Relaxed structures: In0.375Ga0.625As0.8125Sb0.1875/Al0.5Ga0.5As0.5625Sb0.4375 on InP(001)

Each layer is strained to the substrate's lattice, and an alloy is one quasirandom cell.

A superlattice of the two layers (Al14As33Ga25In9Sb15), relaxed in r2SCAN:
96
Lattice="8.3226 0 0 0 8.3226 0 0 0 35.2742" pbc="T T T"
Ga 4.192 0.124 0.735
Ga 4.171 4.046 0.663
Ga 8.316 4.076 0.711
In 8.298 0.078 0.833
As 2.092 4.031 2.035
As 6.235 4.039 2.082
As 2.211 0.144 2.208
As 6.114 0.14 2.264
In 2.08 6.191 3.518
Ga 2.127 2.156 3.637
In 6.262 6.203 3.583
Ga 6.197 2.144 3.679
As 0.02 2.12 4.953
As 4.142 2.231 5.131
As 0.034 6.225 5.118
Sb 4.143 6.135 5.311
In 0.083 0.064 6.573
In 4.061 0.154 6.728
In 0.007 4.113 6.668
Ga 4.154 4.044 6.815
As 2.144 4.109 8.228
As 6.178 4.096 8.228
As 2.024 0.033 8.343
Sb 6.283 0.019 8.332
Ga 2.03 6.191 9.609
Ga 2.089 2.115 9.69
Ga 6.297 6.09 9.681
Ga 6.224 2.189 9.771
As 0.018 2.211 11.018
As 4.137 2.107 11.139
As 0.021 6.093 11.065
Sb 4.143 6.224 11.191
In 0.013 0.036 12.452
Ga 0.025 4.096 12.545
Ga 4.149 0.129 12.617
Ga 4.135 4.041 12.656
As 6.277 4.038 13.943
As 2.124 0.123 14.023
As 6.196 0.132 13.967
As 2.042 4.039 13.994
In 1.994 6.232 15.433
In 6.312 6.252 15.364
Ga 2.059 2.092 15.51
Ga 6.257 2.078 15.461
As 4.181 2.088 16.872
As 8.297 2.072 16.9
Sb 4.181 6.234 17.064
As 8.286 6.262 17.079
Al 8.222 4.116 18.323
Ga 4.167 0.137 18.4
Al 8.308 0.058 18.373
Al 4.267 4.007 18.41
As 2.079 0.08 19.76
As 6.239 0.068 19.773
Sb 2.067 4.117 19.842
As 6.259 4.098 19.841
Al 6.23 6.278 21.09
Ga 2.09 6.387 21.181
Al 2.158 1.954 21.346
Al 6.184 2.043 21.263
As 4.188 2.007 22.733
Sb 4.175 6.289 22.737
Sb 8.306 6.324 22.726
Sb 8.313 2.022 22.819
Ga 4.161 4.042 24.115
Al 0.002 4.196 24.249
Ga 4.178 0.092 24.315
Ga 8.311 8.314 24.443
As 2.118 0.032 25.763
As 6.207 0.037 25.759
Sb 2.132 4.141 25.759
Sb 6.193 4.143 25.76
Ga 2.199 6.347 27.188
Ga 6.133 6.365 27.166
Ga 2.089 1.987 27.281
Al 6.235 1.961 27.277
As 4.181 6.304 28.641
Sb 8.313 6.281 28.643
As 4.172 2.02 28.653
As 8.309 2.011 28.66
Al 4.245 4.168 29.915
Al 8.221 4.04 30.054
Ga 4.161 8.317 30.092
Al 0.002 0.094 30.201
As 6.176 4.132 31.445
As 2.12 0.021 31.528
As 6.204 0.02 31.514
Sb 2.129 4.152 31.468
Al 6.22 6.225 32.819
Al 6.095 2.088 32.884
Ga 2.095 6.324 32.948
Al 2.244 1.997 32.987
Sb 8.304 2.123 34.298
As 4.199 2.059 34.467
Sb 8.29 6.192 34.452
Sb 4.189 6.268 34.509
